Relaxed surfaces of YOCl (P4/nmm)

Miller indices refer to the conventional cell with roughly a = 3.9 Å, c = 6.7 Å. A slab's termination, or an adsorbate's site, needn't be the most stable one. Unless it was free, the lattice is the bulk crystal's, which may come from another functional.

A (001) slab (4 Cl, 4 O and 4 Y atoms), relaxed in r2SCAN:
12
Lattice="3.8877 0 0 0 3.8877 0 0 0 26.9834" pbc="T T F"
Cl 2.916 2.916 7.564
Y 0.972 0.972 9.031
O 2.916 0.972 10.139
O 0.972 2.916 10.139
Y 2.916 2.916 11.251
Cl 0.972 0.972 12.617
Cl 2.916 2.916 14.366
Y 0.972 0.972 15.733
O 2.916 0.972 16.845
O 0.972 2.916 16.845
Y 2.916 2.916 17.952
Cl 0.972 0.972 19.419

A (102) slab (10 Cl, 10 O and 10 Y atoms), relaxed in r2SCAN with the first 8 atoms held:
30
Lattice="3.8877 0 0 0 10.2759 0 0 0 26.738" pbc="T T F"
O 0.972 5.128 11.463
O 2.916 3.657 12.734
Y 2.916 1.457 13.16
Cl 2.916 6.751 13.341
Cl 0.972 9.368 13.397
Y 0.972 4.386 13.578
O 0.972 2.186 14.004
O 2.916 0.715 15.275
Cl 0.972 6.498 6.611
O 2.916 9.929 7.814
Y 2.916 7.743 8.074
Cl 2.916 2.811 8.395
Y 0.972 0.267 8.648
O 0.972 8.363 9.04
O 2.916 6.578 10.06
Y 2.916 4.392 10.652
Cl 0.972 2.023 10.94
Cl 2.916 9.716 10.936
Y 0.972 7.356 11.005
Y 2.916 8.763 15.733
Cl 2.916 3.821 15.798
Cl 0.972 6.403 15.802
Y 0.972 1.451 16.086
O 0.972 9.541 16.678
O 2.916 7.756 17.698
Y 2.916 5.576 18.09
Cl 0.972 3.032 18.343
Y 0.972 8.376 18.664
O 0.972 6.19 18.924
Cl 2.916 9.622 20.127

A (100) slab (8 Cl, 8 O and 8 Y atoms), relaxed in r2SCAN:
24
Lattice="3.8877 0 0 0 6.7184 0 0 0 28.907" pbc="T T F"
O 0.972 0.609 7.622
Cl 2.916 4.35 7.568
Y 2.916 1.544 7.922
Y 0.972 5.846 9.39
O 2.916 0.181 9.571
Cl 0.972 2.727 9.758
O 0.972 0.084 11.478
Y 2.916 1.199 11.625
Cl 2.916 4.358 11.617
Y 0.972 5.63 13.413
O 2.916 0.044 13.491
Cl 0.972 2.493 13.495
Cl 2.916 4.226 15.412
O 0.972 6.674 15.416
Y 2.916 1.089 15.494
Cl 0.972 2.36 17.29
Y 0.972 5.52 17.282
O 2.916 6.634 17.429
Cl 2.916 3.991 19.149
O 0.972 6.537 19.336
Y 2.916 0.872 19.517
Y 0.972 5.174 20.985
Cl 0.972 2.369 21.339
O 2.916 6.109 21.285

A (311) slab (18 Cl, 18 O and 18 Y atoms), relaxed in r2SCAN with the first 22 atoms held:
54
Lattice="7.7621 0 0 -1.9206 10.8175 0 0 0 26.1839" pbc="T T F"
Cl 2.635 2.07 11.12
O 7.275 1.66 11.278
O 2.434 7.069 11.278
Cl -0.688 6.659 11.436
Y 5.336 0.611 11.682
Y 2.426 4.977 12.083
Cl -1.232 9.747 12.329
O 0.487 3.929 12.487
O 3.408 9.338 12.487
Cl 5.127 3.519 12.645
Y 1.468 8.289 12.891
Y 0.479 1.837 13.293
Cl 4.583 6.607 13.539
O 6.302 0.789 13.697
O 1.46 6.197 13.697
Cl 3.179 0.379 13.854
Y -0.479 5.149 14.1
Y 4.373 9.515 14.502
Cl 2.635 3.467 14.748
O -0.487 3.057 14.906
O 2.434 8.466 14.906
Cl -0.688 8.056 15.064
Cl 1.682 5.576 7.01
O 7.052 0.109 7.639
Cl 3.364 1.18 7.564
Y 3.383 10.064 8.087
Y 2.315 3.53 8.547
Cl -1.095 8.232 8.649
O 3.233 8.021 8.844
O 0.514 2.587 8.883
Y 1.396 7.055 9.34
Y 0.384 0.429 9.351
Cl 4.822 4.503 9.429
O 1.494 4.88 10.034
O 4.296 10.276 10.056
Cl 1.22 9.872 10.235
Y -0.441 3.707 10.493
Y 4.344 8.181 10.764
Y 5.365 1.945 15.42
Y 2.388 6.419 15.691
Cl 0.728 0.255 15.949
O 3.492 10.668 16.127
O 0.454 5.246 16.15
Y 0.551 3.071 16.844
Cl 4.887 5.623 16.755
Y 1.563 9.697 16.833
O 6.476 2.106 17.34
O 1.433 7.539 17.301
Cl 3.042 1.894 17.535
Y -0.368 6.597 17.637
Y 6.326 0.063 18.097
O 2.657 10.017 18.545
Cl -1.417 8.946 18.62
Cl 0.266 4.55 19.174

A (201) slab (12 Cl, 12 O and 12 Y atoms), relaxed in r2SCAN:
36
Lattice="3.8877 0 0 0 13.9879 0 0 0 26.9909" pbc="T T F"
Cl 2.916 1.42 7.643
O 0.972 5.045 8.644
Y 2.916 4.06 8.695
O 2.916 12.433 8.82
Y 0.972 13.462 9.121
Cl 2.916 8.009 9.489
Cl 0.972 2.451 10.179
Y 2.916 10.876 10.445
O 2.916 4.968 10.635
Y 0.972 6.055 10.701
O 0.972 11.91 10.651
Cl 2.916 0.294 11.387
Cl 0.972 9.125 11.941
Y 2.916 3.439 12.359
O 0.972 4.568 12.503
O 2.916 11.512 12.562
Y 0.972 12.613 12.852
Cl 2.916 6.908 13.285
Cl 0.972 1.677 13.706
Y 2.916 9.96 14.139
O 0.972 11.062 14.429
O 2.916 4.017 14.488
Y 0.972 5.146 14.632
Cl 2.916 13.448 15.05
Cl 0.972 8.291 15.604
Y 2.916 2.53 16.29
O 2.916 10.663 16.34
O 0.972 3.618 16.356
Y 0.972 11.697 16.546
Cl 2.916 6.134 16.812
Cl 0.972 0.576 17.502
Y 2.916 9.111 17.87
O 0.972 10.14 18.171
O 2.916 3.54 18.347
Y 0.972 4.525 18.296
Cl 0.972 7.165 19.348

A (101) slab (10 Cl, 10 O and 10 Y atoms), relaxed in r2SCAN:
30
Lattice="3.8877 0 0 0 7.7621 0 0 0 31.3204" pbc="T T F"
Cl 2.916 0.829 7.694
O 2.916 5.328 8.095
Y 0.972 6.253 8.642
Y 2.916 3.368 9.214
O 0.972 4.294 9.701
Cl 0.972 1.188 10.323
Cl 2.916 6.441 11.008
O 2.916 3.387 11.445
Y 0.972 4.34 12.008
Y 2.916 1.446 12.579
O 0.972 2.433 13.151
Cl 0.972 7.061 13.56
Cl 2.916 4.574 14.374
O 2.916 1.44 14.824
Y 0.972 2.402 15.386
Y 2.916 7.254 15.934
O 0.972 0.454 16.497
Cl 0.972 5.082 16.947
Cl 2.916 2.595 17.76
O 2.916 7.223 18.169
Y 0.972 0.448 18.741
Y 2.916 5.317 19.312
O 0.972 6.269 19.876
Cl 0.972 3.215 20.313
Cl 2.916 0.706 20.997
O 2.916 5.362 21.62
Y 0.972 6.288 22.106
Y 2.916 3.403 22.678
O 0.972 4.328 23.225
Cl 0.972 1.065 23.626
